Relaxed crystal structures

Tl4P2O7 (P-3m1), relaxed in r2SCAN:
{"group": "P-3m1", "cell": {"a": 5.811, "c": 7.442}, "sites": [["Tl", "2d", "1/3", "2/3", 0.0592], ["Tl", "2d", "1/3", "2/3", 0.5826], ["P", "2c", 0, 0, 0.2184], ["O", "1a", 0, 0, 0], ["O", "6i", 0.1456, 0.8544, 0.2746]]}

K3Tb(PO4)2 (P21/m), relaxed in r2SCAN:
{"group": "P2_1/m", "cell": {"a": 7.377, "b": 5.62, "c": 9.381, "beta": 90.78}, "sites": [["K", "2e", 0.0052, 0.25, 0.1906], ["K", "2e", 0.2983, 0.25, 0.9185], ["K", "2e", 0.8649, 0.25, 0.5898], ["Tb", "2e", 0.5064, 0.25, 0.2899], ["P", "2e", 0.3133, 0.25, 0.5732], ["P", "2e", 0.73, 0.25, 0.9108], ["O", "2e", 0.2177, 0.25, 0.4252], ["O", "2e", 0.5175, 0.25, 0.5431], ["O", "2e", 0.6723, 0.25, 0.0687], ["O", "2e", 0.9359, 0.25, 0.8978], ["O", "4f", 0.2602, 0.026, 0.6587], ["O", "4f", 0.3489, 0.5262, 0.1641]]}

TmPO4 (I41/amd), relaxed in r2SCAN:
{"group": "I4_1/amd", "origin": 2, "cell": {"a": 6.803, "c": 5.947}, "sites": [["Tm", "4a", 0, 0.75, 0.125], ["P", "4b", 0, 0.25, 0.375], ["O", "16h", 0, 0.0735, 0.2129]]}

BaBPO5 (P3221), relaxed in r2SCAN:
{"group": "P3_221", "cell": {"a": 7.136, "c": 6.996}, "sites": [["Ba", "3a", 0.3939, 0, "2/3"], ["B", "3a", 0.9069, 0, "2/3"], ["P", "3b", 0.3891, 0, "1/6"], ["O", "3b", 0.9596, 0, "1/6"], ["O", "6c", 0.1391, 0.3216, 0.9633], ["O", "6c", 0.1433, 0.5702, 0.7006]]}

CaBi6O4(PO4)4 (P-1), relaxed in r2SCAN:
{"group": "P-1", "cell": {"a": 6.913, "b": 7.587, "c": 9.232, "alpha": 107.04, "beta": 93.77, "gamma": 112.47}, "sites": [["Ca", "1a", 0, 0, 0], ["Bi", "2i", 0.1895, 0.6973, 0.6748], ["Bi", "2i", 0.3372, 0.1327, 0.5123], ["Bi", "2i", 0.4315, 0.788, 0.0823], ["P", "2i", 0.0513, 0.2665, 0.7621], ["P", "2i", 0.3391, 0.3893, 0.2522], ["O", "2i", 0.0542, 0.7967, 0.4095], ["O", "2i", 0.1104, 0.8298, 0.146], ["O", "2i", 0.1205, 0.2432, 0.2692], ["O", "2i", 0.1491, 0.5008, 0.834], ["O", "2i", 0.225, 0.1846, 0.7603], ["O", "2i", 0.3192, 0.9079, 0.9015], ["O", "2i", 0.3446, 0.3136, 0.0794], ["O", "2i", 0.3589, 0.6086, 0.3078], ["O", "2i", 0.4472, 0.9713, 0.6349], ["O", "2i", 0.4798, 0.6212, 0.6483]]}

K3Tb(PO4)2 (P-3m1), relaxed in r2SCAN:
{"group": "P-3m1", "cell": {"a": 5.673, "c": 7.56}, "sites": [["K", "1a", 0, 0, 0], ["K", "2d", "1/3", "2/3", 0.2834], ["Tb", "1b", 0, 0, 0.5], ["P", "2d", "1/3", "2/3", 0.7494], ["O", "2d", "1/3", "2/3", 0.9479], ["O", "6i", 0.1858, 0.8142, 0.6738]]}
